Relaxed structures from a DFT study of an adlayer of SiH on Si-terminated TaSi2(10-12)

They can include metastable forms and reference structures, such as a clean host or a free molecule. Learned potentials proposed many of the starting structures, and made any amorphous part.

A slab (H12Si72Ta27), relaxed in rev-vdW-DF2 with the first 45 atoms held:
111
Lattice="14.3049 0 0 -4.6427 10.6756 0 0 0 25" pbc="T T F"
Si 10.787 1.638 6
Si 6.519 2.264 6.038
Si -0.298 5.197 6
Si 9.74 5.822 6.038
Si 2.923 8.755 6
Si -1.344 9.381 6.038
Si 13.721 0.529 6.488
Si 2.636 4.087 6.488
Si 5.857 7.646 6.488
Ta 8.317 0.564 6.88
Si 4.068 1.101 6.86
Ta 11.538 4.123 6.88
Si 7.289 4.66 6.86
Ta 0.454 7.681 6.88
Si 10.509 8.218 6.86
Ta 0.257 3.004 7.31
Ta 3.478 6.563 7.31
Ta 6.698 10.121 7.31
Ta 1.67 0.107 7.74
Ta 4.891 3.665 7.74
Ta 8.112 7.224 7.74
Si 9.069 3.049 7.759
Si -2.015 6.607 7.759
Si 1.205 10.166 7.759
Si 12.182 1.921 8.132
Si 1.098 5.48 8.132
Si 4.319 9.038 8.132
Si 6.761 2.045 8.581
Si 2.493 2.671 8.62
Si 9.981 5.604 8.581
Si 5.714 6.229 8.62
Si -1.103 9.162 8.581
Si 8.935 9.788 8.62
Si 9.695 0.936 9.069
Si -1.389 4.494 9.069
Si 1.831 8.053 9.069
Si 0.042 1.508 9.442
Si 3.263 5.067 9.442
Si 6.483 8.625 9.442
Ta 4.291 0.971 9.461
Ta 7.512 4.53 9.461
Ta 10.733 8.088 9.461
Ta 10.536 3.411 9.891
Ta -0.548 6.97 9.891
Ta 2.672 10.528 9.891
Si 5.052 3.458 10.311
Ta 0.858 4.073 10.346
Si 8.274 6.994 10.307
Ta 4.074 7.613 10.336
Si -2.83 10.573 10.304
Ta 11.935 0.514 10.373
Si 8.143 2.327 10.721
Si 11.391 5.843 10.7
Si 0.314 9.403 10.716
Si 5.987 6.016 11.148
Si 2.791 2.482 11.153
Si 12.774 3.031 11.203
Si 9.213 9.611 11.153
Si 4.894 10.169 11.201
Si 1.677 6.666 11.292
Si 5.672 1.319 11.624
Si -2.136 8.441 11.6
Si 8.851 4.852 11.668
Si 10.281 1.912 11.973
Ta 3.511 4.975 12.041
Ta 6.778 8.486 11.967
Ta 0.406 1.418 12.088
Si -0.767 5.512 12.1
Si 2.488 9.083 12.117
Ta 3.252 0.217 12.394
Ta 9.735 7.368 12.393
Ta 6.441 3.781 12.47
Ta 7.907 0.884 12.853
Ta 11.059 4.537 12.916
Si 1.167 3.912 12.976
Si 4.42 7.511 12.957
Ta 0.042 8.014 13
Si 11.844 0.177 13.052
Si 4.173 2.696 13.375
Si 7.23 6.293 13.379
Si -3.697 9.72 13.372
Si -1.046 3.206 13.661
Si -2.287 6.988 13.705
Si 5.178 9.702 13.729
Si 0.858 10.557 13.732
Si 1.887 6.182 13.948
Si 2.143 1.853 14.11
Si 8.429 3.901 14.088
Si 5.101 5.449 14.114
Si 8.324 8.739 14.061
Si 9.921 2.2 14.251
Si 13.677 0.595 14.378
Si 6.251 2.073 14.566
Si 9.415 5.98 14.579
Si -1.659 9.372 14.561
Si 1.876 8.476 14.976
Si 3.439 10.258 15.105
Si -1.97 4.797 15.168
Si -0.147 6.328 15.157
H 10.647 1.747 15.476
H 7.912 8.593 15.501
H 1.814 1.748 15.575
H 4.729 5.377 15.567
H 13.588 0.815 15.851
H 6.441 2.326 16.033
H 9.65 6.311 16.024
H -1.472 9.599 16.032
H 1.484 8.198 16.401
H 8.377 0.028 16.51
H -0.182 6.908 16.541
H 11.974 4.4 16.573

A slab (H12Si72Ta27), relaxed in rev-vdW-DF2 with the first 45 atoms held:
111
Lattice="14.3049 0 0 -4.6427 10.6756 0 0 0 25" pbc="T T F"
Si 10.787 1.638 6
Si 6.519 2.264 6.038
Si -0.298 5.197 6
Si 9.74 5.822 6.038
Si 2.923 8.755 6
Si -1.344 9.381 6.038
Si 13.721 0.529 6.488
Si 2.636 4.087 6.488
Si 5.857 7.646 6.488
Ta 8.317 0.564 6.88
Si 4.068 1.101 6.86
Ta 11.538 4.123 6.88
Si 7.289 4.66 6.86
Ta 0.454 7.681 6.88
Si 10.509 8.218 6.86
Ta 0.257 3.004 7.31
Ta 3.478 6.563 7.31
Ta 6.698 10.121 7.31
Ta 1.67 0.107 7.74
Ta 4.891 3.665 7.74
Ta 8.112 7.224 7.74
Si 9.069 3.049 7.759
Si -2.015 6.607 7.759
Si 1.205 10.166 7.759
Si 12.182 1.921 8.132
Si 1.098 5.48 8.132
Si 4.319 9.038 8.132
Si 6.761 2.045 8.581
Si 2.493 2.671 8.62
Si 9.981 5.604 8.581
Si 5.714 6.229 8.62
Si -1.103 9.162 8.581
Si 8.935 9.788 8.62
Si 9.695 0.936 9.069
Si -1.389 4.494 9.069
Si 1.831 8.053 9.069
Si 0.042 1.508 9.442
Si 3.263 5.067 9.442
Si 6.483 8.625 9.442
Ta 4.291 0.971 9.461
Ta 7.512 4.53 9.461
Ta 10.733 8.088 9.461
Ta 10.536 3.411 9.891
Ta -0.548 6.97 9.891
Ta 2.672 10.528 9.891
Ta 11.946 0.503 10.348
Si 5.063 3.477 10.349
Si 8.253 6.992 10.299
Si -2.825 10.577 10.287
Ta 0.871 4.069 10.359
Ta 4.073 7.612 10.39
Si 8.204 2.28 10.67
Si 11.391 5.87 10.713
Si 0.309 9.432 10.661
Si 2.781 2.475 11.146
Si 9.222 9.595 11.132
Si 12.77 3.077 11.162
Si 5.959 5.99 11.21
Si 1.658 6.653 11.196
Si 4.907 10.121 11.193
Si 5.657 1.341 11.62
Si -2.209 8.46 11.611
Si 8.915 4.834 11.65
Ta 0.311 1.41 12.021
Ta 3.473 4.971 12.01
Si 10.408 1.904 12.077
Ta 6.787 8.503 12.104
Si 2.414 9.119 12.143
Si -0.716 5.507 12.177
Ta 3.248 0.218 12.374
Ta 9.703 7.359 12.367
Ta 6.523 3.757 12.635
Ta 7.88 0.905 12.836
Ta 0.013 8.084 12.824
Ta 11.132 4.451 12.922
Si 12.261 0.401 13.045
Si 1.064 3.779 13.036
Si 3.87 7.377 13.156
Si 7.55 6.246 13.258
Si -3.687 9.835 13.34
Si 4.031 2.668 13.389
Si 12.939 2.794 13.599
Si 8.924 3.054 13.603
Si -2.225 6.992 13.634
Si 5.457 10.285 13.636
Si 0.864 10.474 13.614
Si 1.513 5.968 13.674
Si 1.963 1.754 14.12
Si 8.558 9.052 14.07
Si 4.883 5.211 14.158
Si 5.894 7.557 14.377
Si -1.694 9.232 14.525
Si 6.082 1.888 14.574
Si 10.072 6.446 14.753
Si 7.457 4.668 14.965
Si 0.886 7.596 15.233
Si 3.758 10.469 15.177
Si 9.845 4.203 15.356
Si 3.104 8.217 15.39
H 4.303 4.945 15.523
H 8.243 8.925 15.534
H 1.565 1.592 15.559
H 6.032 7.889 15.821
H 6.299 2.104 16.047
H -1.452 9.526 15.977
H 10.206 7.133 16.086
H 6.792 4.934 16.281
H 0.16 7.062 16.44
H 8.826 0.42 16.476
H 3.79 7.547 16.548
H 10.359 3.666 16.652

A slab (H12Si72Ta27), relaxed in rev-vdW-DF2 with the first 45 atoms held:
111
Lattice="14.3049 0 0 -4.6427 10.6756 0 0 0 25" pbc="T T F"
Si 10.787 1.638 6
Si 6.519 2.264 6.038
Si -0.298 5.197 6
Si 9.74 5.822 6.038
Si 2.923 8.755 6
Si -1.344 9.381 6.038
Si 13.721 0.529 6.488
Si 2.636 4.087 6.488
Si 5.857 7.646 6.488
Ta 8.317 0.564 6.88
Si 4.068 1.101 6.86
Ta 11.538 4.123 6.88
Si 7.289 4.66 6.86
Ta 0.454 7.681 6.88
Si 10.509 8.218 6.86
Ta 0.257 3.004 7.31
Ta 3.478 6.563 7.31
Ta 6.698 10.121 7.31
Ta 1.67 0.107 7.74
Ta 4.891 3.665 7.74
Ta 8.112 7.224 7.74
Si 9.069 3.049 7.759
Si -2.015 6.607 7.759
Si 1.205 10.166 7.759
Si 12.182 1.921 8.132
Si 1.098 5.48 8.132
Si 4.319 9.038 8.132
Si 6.761 2.045 8.581
Si 2.493 2.671 8.62
Si 9.981 5.604 8.581
Si 5.714 6.229 8.62
Si -1.103 9.162 8.581
Si 8.935 9.788 8.62
Si 9.695 0.936 9.069
Si -1.389 4.494 9.069
Si 1.831 8.053 9.069
Si 0.042 1.508 9.442
Si 3.263 5.067 9.442
Si 6.483 8.625 9.442
Ta 4.291 0.971 9.461
Ta 7.512 4.53 9.461
Ta 10.733 8.088 9.461
Ta 10.536 3.411 9.891
Ta -0.548 6.97 9.891
Ta 2.672 10.528 9.891
Si 5.051 3.458 10.307
Si 8.278 7.011 10.293
Ta 4.077 7.615 10.326
Si -2.824 10.565 10.311
Ta 11.928 0.497 10.387
Ta 0.855 4.086 10.37
Si 8.141 2.314 10.729
Si 11.399 5.828 10.7
Si 0.305 9.417 10.695
Si 6.002 6.015 11.129
Si 9.212 9.617 11.146
Si 2.774 2.513 11.16
Si 12.757 3.018 11.236
Si 1.689 6.612 11.197
Si 4.879 10.158 11.198
Si 5.705 1.318 11.581
Si 8.869 4.867 11.651
Si -2.177 8.426 11.682
Ta 6.745 8.48 11.947
Si 10.262 1.906 11.987
Ta 0.365 1.428 12.054
Ta 3.625 4.982 12.076
Si 2.473 9.071 12.116
Si -0.796 5.604 12.18
Ta 3.243 0.258 12.418
Ta 6.48 3.78 12.449
Ta 9.706 7.397 12.394
Ta 7.881 0.816 12.88
Ta 11.042 4.436 12.879
Si 0.796 3.898 13.026
Si 4.389 7.485 12.954
Ta 0.051 8.134 12.998
Si 11.726 0.12 13.078
Si 7.381 6.303 13.309
Si 4.221 2.623 13.36
Si -3.734 9.769 13.395
Si -1.289 3.061 13.741
Si -2.42 6.704 13.695
Si 2.175 6.771 13.688
Si 0.878 10.612 13.708
Si 5.076 9.677 13.77
Si 8.283 8.782 14.041
Si 1.982 1.815 14.071
Si 8.521 3.972 14.069
Si 5.351 5.482 14.102
Si 9.772 2.097 14.28
Si 13.564 0.661 14.356
Si 2.651 4.217 14.393
Si 6.292 2.149 14.552
Si 9.55 5.987 14.584
Si -1.722 9.894 14.828
Si 1.612 8.524 15.196
Si 3.321 10.199 15.169
Si -1.198 7.713 15.281
H 1.58 1.607 15.509
H 10.584 1.696 15.469
H 7.892 8.623 15.484
H 5.034 5.386 15.571
H 13.535 0.748 15.845
H 2.565 4.422 15.869
H 3.401 0.018 16.017
H 6.458 2.371 16.026
H 9.715 6.332 16.03
H 8.251 0.052 16.547
H 1.261 8.139 16.605
H -1.017 7.161 16.652

A slab (H15Si75Ta27), relaxed in rev-vdW-DF2 with the first 45 atoms held:
117
Lattice="14.3049 0 0 -4.6427 10.6756 0 0 0 25" pbc="T T F"
Si 10.787 1.638 6
Si 6.519 2.264 6.038
Si -0.298 5.197 6
Si 9.74 5.822 6.038
Si 2.923 8.755 6
Si -1.344 9.381 6.038
Si 13.721 0.529 6.488
Si 2.636 4.087 6.488
Si 5.857 7.646 6.488
Ta 8.317 0.564 6.88
Si 4.068 1.101 6.86
Ta 11.538 4.123 6.88
Si 7.289 4.66 6.86
Ta 0.454 7.681 6.88
Si 10.509 8.218 6.86
Ta 0.257 3.004 7.31
Ta 3.478 6.563 7.31
Ta 6.698 10.121 7.31
Ta 1.67 0.107 7.74
Ta 4.891 3.665 7.74
Ta 8.112 7.224 7.74
Si 9.069 3.049 7.759
Si -2.015 6.607 7.759
Si 1.205 10.166 7.759
Si 12.182 1.921 8.132
Si 1.098 5.48 8.132
Si 4.319 9.038 8.132
Si 6.761 2.045 8.581
Si 2.493 2.671 8.62
Si 9.981 5.604 8.581
Si 5.714 6.229 8.62
Si -1.103 9.162 8.581
Si 8.935 9.788 8.62
Si 9.695 0.936 9.069
Si -1.389 4.494 9.069
Si 1.831 8.053 9.069
Si 0.042 1.508 9.442
Si 3.263 5.067 9.442
Si 6.483 8.625 9.442
Ta 4.291 0.971 9.461
Ta 7.512 4.53 9.461
Ta 10.733 8.088 9.461
Ta 10.536 3.411 9.891
Ta -0.548 6.97 9.891
Ta 2.672 10.528 9.891
Ta 11.928 0.498 10.331
Si 5.062 3.467 10.337
Si 8.266 7.004 10.31
Ta 4.082 7.617 10.347
Si -2.828 10.567 10.293
Ta 0.849 4.095 10.406
Si 8.165 2.286 10.723
Si 11.414 5.837 10.723
Si 0.313 9.433 10.651
Si 2.79 2.464 11.117
Si 12.771 3.039 11.219
Si 5.943 5.984 11.151
Si 1.657 6.657 11.196
Si 9.204 9.592 11.152
Si 4.885 10.132 11.237
Si -2.165 8.45 11.549
Si 5.708 1.335 11.628
Si 8.935 4.846 11.605
Ta 3.478 4.952 12.006
Ta 0.36 1.395 12.107
Si 10.32 1.965 12.088
Ta 6.769 8.51 12.092
Si 2.405 9.123 12.089
Si -0.781 5.601 12.161
Ta 3.283 0.225 12.353
Ta 9.741 7.356 12.418
Ta 6.521 3.773 12.561
Ta 0.014 8.128 12.809
Si 12 0.315 12.931
Ta 7.932 0.919 13.02
Si 1.31 3.798 13.026
Ta 11.126 4.446 12.99
Si 3.879 7.377 12.991
Si 7.434 6.283 13.164
Si -3.63 9.709 13.331
Si 4.13 2.686 13.357
Si -1.06 3.031 13.716
Si 0.843 10.505 13.733
Si 8.896 3.335 13.808
Si -2.278 7.189 13.823
Si 1.685 6.313 13.853
Si 5.342 10.228 13.91
Si 2.152 1.751 14.126
Si 4.846 5.251 14.117
Si 8.494 8.818 14.138
Si 13.765 0.527 14.418
Si 5.681 7.78 14.377
Si 9.573 5.916 14.543
Si -1.576 9.44 14.542
Si 6.104 1.982 14.593
Si 7.344 4.727 14.904
Si 3.26 9.747 14.996
Si 11.337 2.79 15.075
Si 0.335 4.733 15.073
Si 1.328 8.361 15.074
Si 9.323 1.551 15.305
Si -1.935 5.415 15.255
H 4.366 5.025 15.528
H 1.861 1.615 15.592
H 8.17 8.501 15.577
H 13.783 0.773 15.888
H 5.84 7.719 15.859
H 9.738 6.275 15.993
H -1.435 9.661 16.017
H 6.253 2.265 16.062
H 0.98 4.081 16.264
H 6.901 4.978 16.31
H 3.552 10.093 16.439
H 11.773 3.092 16.488
H 0.838 8.138 16.48
H 8.839 1.659 16.72
H -2.355 5.512 16.691

A slab (H15Si75Ta27), relaxed in rev-vdW-DF2 with the first 45 atoms held:
117
Lattice="14.3049 0 0 -4.6427 10.6756 0 0 0 25" pbc="T T F"
Si 10.787 1.638 6
Si 6.519 2.264 6.038
Si -0.298 5.197 6
Si 9.74 5.822 6.038
Si 2.923 8.755 6
Si -1.344 9.381 6.038
Si 13.721 0.529 6.488
Si 2.636 4.087 6.488
Si 5.857 7.646 6.488
Ta 8.317 0.564 6.88
Si 4.068 1.101 6.86
Ta 11.538 4.123 6.88
Si 7.289 4.66 6.86
Ta 0.454 7.681 6.88
Si 10.509 8.218 6.86
Ta 0.257 3.004 7.31
Ta 3.478 6.563 7.31
Ta 6.698 10.121 7.31
Ta 1.67 0.107 7.74
Ta 4.891 3.665 7.74
Ta 8.112 7.224 7.74
Si 9.069 3.049 7.759
Si -2.015 6.607 7.759
Si 1.205 10.166 7.759
Si 12.182 1.921 8.132
Si 1.098 5.48 8.132
Si 4.319 9.038 8.132
Si 6.761 2.045 8.581
Si 2.493 2.671 8.62
Si 9.981 5.604 8.581
Si 5.714 6.229 8.62
Si -1.103 9.162 8.581
Si 8.935 9.788 8.62
Si 9.695 0.936 9.069
Si -1.389 4.494 9.069
Si 1.831 8.053 9.069
Si 0.042 1.508 9.442
Si 3.263 5.067 9.442
Si 6.483 8.625 9.442
Ta 4.291 0.971 9.461
Ta 7.512 4.53 9.461
Ta 10.733 8.088 9.461
Ta 10.536 3.411 9.891
Ta -0.548 6.97 9.891
Ta 2.672 10.528 9.891
Ta 11.935 0.511 10.331
Si 5.052 3.439 10.327
Si 8.256 7.004 10.296
Si -2.82 10.586 10.322
Ta 0.846 4.057 10.359
Ta 4.073 7.627 10.363
Si 8.198 2.298 10.696
Si 11.398 5.855 10.664
Si 0.343 9.402 10.662
Si 9.197 9.592 11.149
Si 2.761 2.466 11.181
Si 12.763 3.05 11.153
Si 5.976 6.026 11.153
Si 1.68 6.56 11.224
Si 4.891 10.159 11.155
Si -2.144 8.453 11.533
Si 8.925 4.861 11.591
Si 5.678 1.286 11.668
Ta 0.298 1.367 12.131
Ta 3.571 4.931 12.088
Si -0.779 5.544 12.11
Ta 6.781 8.534 12.088
Si 10.284 2.077 12.24
Si 2.445 9.134 12.159
Ta 3.296 0.197 12.439
Ta 6.545 3.782 12.439
Ta 9.72 7.346 12.359
Ta 0.017 8.011 12.816
Si 12.032 0.415 12.928
Ta 7.872 0.991 12.911
Ta 11.138 4.646 12.902
Si 0.741 3.813 13.03
Si 4.062 7.444 13.006
Si 7.435 6.14 13.298
Si -3.602 9.625 13.319
Si 4.196 2.58 13.412
Si -2.314 7.051 13.609
Si 5.305 10.254 13.597
Si 12.917 2.964 13.739
Si 0.904 10.25 13.692
Si 2.003 6.579 13.75
Si 8.93 3.389 13.924
Si 2.019 1.653 14.14
Si 5.212 5.321 14.077
Si 8.492 8.734 14.137
Si 2.57 4.102 14.4
Si 5.904 7.656 14.402
Si 13.809 0.351 14.454
Si 9.395 5.754 14.553
Si -1.581 9.193 14.557
Si 6.204 2.748 14.818
Si 0.134 6.627 15.117
Si -1.934 5.309 15.429
Si 6.592 0.569 15.456
H 4.864 5.099 15.525
Si 9.04 0.278 15.616
H 1.826 1.375 15.61
H 8.247 8.354 15.578
H 13.734 0.71 15.898
H 2.606 4.3 15.875
H 5.771 7.974 15.851
Si 9.841 2.484 15.966
Si 12.193 3.012 15.97
H 6.584 3.547 16.041
H 9.414 6.051 16.022
H -1.446 9.431 16.028
H 0.502 7.243 16.443
H -2.543 6.14 16.537
H 4.366 9.839 16.627
H 6.22 0.283 16.882
H 12.891 2.462 17.197
H 9.26 2.987 17.263

A slab (H15Si75Ta27), relaxed in rev-vdW-DF2 with the first 45 atoms held:
117
Lattice="14.3049 0 0 -4.6427 10.6756 0 0 0 25" pbc="T T F"
Si 10.787 1.638 6
Si 6.519 2.264 6.038
Si -0.298 5.197 6
Si 9.74 5.822 6.038
Si 2.923 8.755 6
Si -1.344 9.381 6.038
Si 13.721 0.529 6.488
Si 2.636 4.087 6.488
Si 5.857 7.646 6.488
Ta 8.317 0.564 6.88
Si 4.068 1.101 6.86
Ta 11.538 4.123 6.88
Si 7.289 4.66 6.86
Ta 0.454 7.681 6.88
Si 10.509 8.218 6.86
Ta 0.257 3.004 7.31
Ta 3.478 6.563 7.31
Ta 6.698 10.121 7.31
Ta 1.67 0.107 7.74
Ta 4.891 3.665 7.74
Ta 8.112 7.224 7.74
Si 9.069 3.049 7.759
Si -2.015 6.607 7.759
Si 1.205 10.166 7.759
Si 12.182 1.921 8.132
Si 1.098 5.48 8.132
Si 4.319 9.038 8.132
Si 6.761 2.045 8.581
Si 2.493 2.671 8.62
Si 9.981 5.604 8.581
Si 5.714 6.229 8.62
Si -1.103 9.162 8.581
Si 8.935 9.788 8.62
Si 9.695 0.936 9.069
Si -1.389 4.494 9.069
Si 1.831 8.053 9.069
Si 0.042 1.508 9.442
Si 3.263 5.067 9.442
Si 6.483 8.625 9.442
Ta 4.291 0.971 9.461
Ta 7.512 4.53 9.461
Ta 10.733 8.088 9.461
Ta 10.536 3.411 9.891
Ta -0.548 6.97 9.891
Ta 2.672 10.528 9.891
Ta 11.931 0.513 10.252
Si 5.064 3.474 10.349
Si 8.286 6.992 10.313
Si -2.839 10.562 10.292
Ta 0.85 4.097 10.39
Ta 4.091 7.625 10.405
Si 0.322 9.437 10.651
Si 8.164 2.289 10.764
Si 11.405 5.83 10.755
Si 2.801 2.476 11.108
Si 5.958 5.976 11.149
Si 12.778 3.054 11.22
Si 1.678 6.677 11.236
Si 9.196 9.582 11.162
Si 4.904 10.183 11.185
Si -2.165 8.445 11.548
Si 5.731 1.325 11.627
Si 8.911 4.825 11.662
Ta 3.471 4.978 12.019
Ta 6.777 8.545 12.03
Ta 0.343 1.376 12.129
Si 10.322 1.935 12.133
Si 2.446 9.058 12.069
Si -0.776 5.575 12.165
Ta 3.278 0.225 12.33
Ta 9.762 7.332 12.422
Ta 6.489 3.77 12.612
Si 12.104 0.377 12.76
Ta 0.015 8.121 12.804
Si 1.297 3.767 12.985
Ta 11.133 4.377 13.038
Ta 7.948 0.857 13.066
Si 4.537 7.622 13.144
Si 7.373 6.338 13.194
Si 4.086 2.702 13.325
Si -3.638 9.671 13.342
Si 0.869 10.467 13.65
Si -1.008 3.024 13.792
Si 1.691 6.167 13.8
Si 5.54 10.062 13.757
Si 8.952 3.247 13.944
Si -2.286 7.271 13.861
Si 2.145 1.72 14.118
Si 4.805 5.44 14.14
Si 8.348 8.703 14.168
Si 13.736 0.368 14.466
Si -1.567 9.496 14.531
Si 6.014 1.938 14.591
Si 9.579 5.897 14.559
Si 3.422 9.254 14.677
Si 7.345 4.74 14.911
Si 1.343 8.216 15.014
Si 0.305 4.691 15.096
Si 11.366 2.753 15.183
Si -1.936 5.472 15.224
Si 8.673 1.484 15.567
H 1.858 1.613 15.585
H 4.417 5.313 15.586
H 8.023 8.25 15.575
Si 10.792 0.532 15.717
H 13.94 0.725 15.902
H 9.777 6.269 16.003
H 4.124 9.256 16.033
H -1.347 9.703 15.999
H 5.912 2.203 16.064
H 0.991 4.091 16.292
H 6.914 4.919 16.33
H 0.945 7.934 16.439
H 11.522 3.315 16.573
H -2.327 5.542 16.671
H 8.076 2.002 16.845
H 11.366 0.142 17.053

A slab (H15Si75Ta27), relaxed in rev-vdW-DF2 with the first 45 atoms held:
117
Lattice="14.3049 0 0 -4.6427 10.6756 0 0 0 25" pbc="T T F"
Si 10.787 1.638 6
Si 6.519 2.264 6.038
Si -0.298 5.197 6
Si 9.74 5.822 6.038
Si 2.923 8.755 6
Si -1.344 9.381 6.038
Si 13.721 0.529 6.488
Si 2.636 4.087 6.488
Si 5.857 7.646 6.488
Ta 8.317 0.564 6.88
Si 4.068 1.101 6.86
Ta 11.538 4.123 6.88
Si 7.289 4.66 6.86
Ta 0.454 7.681 6.88
Si 10.509 8.218 6.86
Ta 0.257 3.004 7.31
Ta 3.478 6.563 7.31
Ta 6.698 10.121 7.31
Ta 1.67 0.107 7.74
Ta 4.891 3.665 7.74
Ta 8.112 7.224 7.74
Si 9.069 3.049 7.759
Si -2.015 6.607 7.759
Si 1.205 10.166 7.759
Si 12.182 1.921 8.132
Si 1.098 5.48 8.132
Si 4.319 9.038 8.132
Si 6.761 2.045 8.581
Si 2.493 2.671 8.62
Si 9.981 5.604 8.581
Si 5.714 6.229 8.62
Si -1.103 9.162 8.581
Si 8.935 9.788 8.62
Si 9.695 0.936 9.069
Si -1.389 4.494 9.069
Si 1.831 8.053 9.069
Si 0.042 1.508 9.442
Si 3.263 5.067 9.442
Si 6.483 8.625 9.442
Ta 4.291 0.971 9.461
Ta 7.512 4.53 9.461
Ta 10.733 8.088 9.461
Ta 10.536 3.411 9.891
Ta -0.548 6.97 9.891
Ta 2.672 10.528 9.891
Ta 11.927 0.508 10.309
Si 5.059 3.463 10.339
Si 8.26 7.007 10.317
Ta 4.09 7.617 10.341
Si -2.83 10.566 10.294
Ta 0.852 4.096 10.402
Si 0.323 9.434 10.65
Si 8.166 2.283 10.733
Si 11.414 5.834 10.722
Si 2.799 2.464 11.121
Si 9.199 9.58 11.145
Si 12.778 3.047 11.213
Si 5.942 5.973 11.154
Si 1.665 6.672 11.206
Si 4.891 10.163 11.237
Si -2.161 8.449 11.543
Si 5.723 1.325 11.625
Si 8.926 4.849 11.609
Ta 3.464 4.967 12.032
Ta 0.344 1.369 12.119
Si 10.335 1.979 12.095
Ta 6.733 8.507 12.102
Si 2.457 9.092 12.105
Si -0.773 5.6 12.157
Ta 3.286 0.215 12.35
Ta 9.752 7.346 12.417
Ta 6.517 3.75 12.552
Ta 0.022 8.129 12.801
Si 12.086 0.307 12.865
Ta 7.965 0.922 13.047
Si 1.3 3.76 13.006
Ta 11.125 4.457 12.994
Si 4.133 7.407 12.956
Si 7.414 6.311 13.143
Si -3.616 9.676 13.342
Si 4.123 2.692 13.382
Si -1.063 2.994 13.714
Si 0.858 10.481 13.698
Si 8.845 3.394 13.791
Si 1.675 6.235 13.807
Si -2.265 7.158 13.811
Si 5.491 10.612 14.047
Si 2.146 1.725 14.126
Si 4.787 5.186 14.146
Si 8.464 8.774 14.151
Si 13.799 0.452 14.445
Si 9.55 5.918 14.534
Si 5.566 8.312 14.518
Si -1.56 9.422 14.542
Si 6.092 1.94 14.605
Si 7.26 4.809 14.881
Si 3.352 9.626 14.913
Si 1.402 8.273 15.028
Si 11.364 2.886 15.124
Si 0.305 4.7 15.065
Si -1.943 5.421 15.292
Si 9.292 1.708 15.401
H 1.855 1.593 15.593
H 4.358 5.118 15.585
H 8.211 8.407 15.594
H 5.844 7.657 15.829
H 13.782 0.773 15.902
H 9.706 6.226 15.996
H -1.397 9.638 16.015
H 6.226 2.245 16.072
H 0.97 4.047 16.244
H 6.908 4.964 16.325
H 0.915 8.013 16.43
H 3.636 9.999 16.359
H 11.92 3.062 16.517
H -2.374 5.567 16.72
H 8.826 1.65 16.82

A slab (H18Si78Ta27), relaxed in rev-vdW-DF2 with the first 45 atoms held:
123
Lattice="14.3049 0 0 -4.6427 10.6756 0 0 0 25" pbc="T T F"
Si 10.787 1.638 6
Si 6.519 2.264 6.038
Si -0.298 5.197 6
Si 9.74 5.822 6.038
Si 2.923 8.755 6
Si -1.344 9.381 6.038
Si 13.721 0.529 6.488
Si 2.636 4.087 6.488
Si 5.857 7.646 6.488
Ta 8.317 0.564 6.88
Si 4.068 1.101 6.86
Ta 11.538 4.123 6.88
Si 7.289 4.66 6.86
Ta 0.454 7.681 6.88
Si 10.509 8.218 6.86
Ta 0.257 3.004 7.31
Ta 3.478 6.563 7.31
Ta 6.698 10.121 7.31
Ta 1.67 0.107 7.74
Ta 4.891 3.665 7.74
Ta 8.112 7.224 7.74
Si 9.069 3.049 7.759
Si -2.015 6.607 7.759
Si 1.205 10.166 7.759
Si 12.182 1.921 8.132
Si 1.098 5.48 8.132
Si 4.319 9.038 8.132
Si 6.761 2.045 8.581
Si 2.493 2.671 8.62
Si 9.981 5.604 8.581
Si 5.714 6.229 8.62
Si -1.103 9.162 8.581
Si 8.935 9.788 8.62
Si 9.695 0.936 9.069
Si -1.389 4.494 9.069
Si 1.831 8.053 9.069
Si 0.042 1.508 9.442
Si 3.263 5.067 9.442
Si 6.483 8.625 9.442
Ta 4.291 0.971 9.461
Ta 7.512 4.53 9.461
Ta 10.733 8.088 9.461
Ta 10.536 3.411 9.891
Ta -0.548 6.97 9.891
Ta 2.672 10.528 9.891
Ta 11.945 0.513 10.339
Si 5.062 3.462 10.342
Si 8.29 7.01 10.334
Ta 4.083 7.633 10.288
Si -2.817 10.561 10.297
Ta 0.861 4.091 10.399
Si 8.17 2.288 10.732
Si 11.4 5.865 10.724
Si 0.3 9.415 10.698
Si 2.786 2.468 11.104
Si 9.195 9.568 11.137
Si 12.768 3.108 11.218
Si 5.95 6.003 11.151
Si 1.675 6.672 11.175
Si 4.902 10.155 11.177
Si 5.723 1.328 11.637
Si 8.941 4.832 11.61
Si -2.165 8.426 11.64
Ta 0.297 1.447 11.983
Ta 3.5 4.979 12.024
Si 10.335 1.856 12.104
Si -0.746 5.489 12.109
Ta 6.726 8.492 12.094
Si 2.407 9.102 12.121
Ta 3.307 0.243 12.346
Ta 6.531 3.803 12.543
Ta 9.765 7.363 12.55
Si 4.024 7.509 12.849
Ta 11.105 4.389 12.934
Ta 0.022 8.063 12.925
Si 12.28 0.402 12.968
Ta 7.917 0.885 13.063
Si 1.275 3.94 13.062
Si 7.483 6.266 13.187
Si -3.677 9.988 13.182
Si 3.985 2.676 13.327
Si 8.952 3.173 13.725
Si 1.986 6.388 13.761
Si -2.111 6.655 13.765
Si 5.468 10.25 13.778
Si 0.915 10.468 13.769
Si 13.004 2.642 13.896
Si 1.896 1.705 14.037
Si 8.35 9.074 14.075
Si 4.828 5.19 14.196
Si 5.75 7.447 14.42
Si 5.956 2.085 14.522
Si 9.563 5.729 14.611
Si -1.513 9.571 14.584
Si 7.387 4.623 14.882
Si -3.561 8.345 14.876
Si 0.069 4.242 15.085
Si 2.736 9.95 15.212
Si 10.831 3.412 15.431
H 1.581 1.518 15.489
Si 8.862 1.575 15.543
H 7.911 8.872 15.504
H 4.417 4.656 15.55
Si 2.531 7.612 15.712
Si -1.149 6.097 15.838
H 5.78 7.911 15.838
Si 0.235 7.957 15.831
H -1.448 10.373 15.85
Si 10.656 0.125 16.028
Si 12.363 1.724 16.011
H 6.006 2.394 15.991
H 9.748 6.268 16
H 0.935 3.713 16.198
H 6.934 4.879 16.286
H 10.186 8.524 16.252
H 10.178 4.139 16.584
H 2.42 10.583 16.555
H 8.12 2.178 16.699
H 3.372 7.243 16.911
H -0.05 8.952 16.924
H -2.011 5.662 16.996
H 13.331 1.824 17.159
H 5.833 9.853 17.188
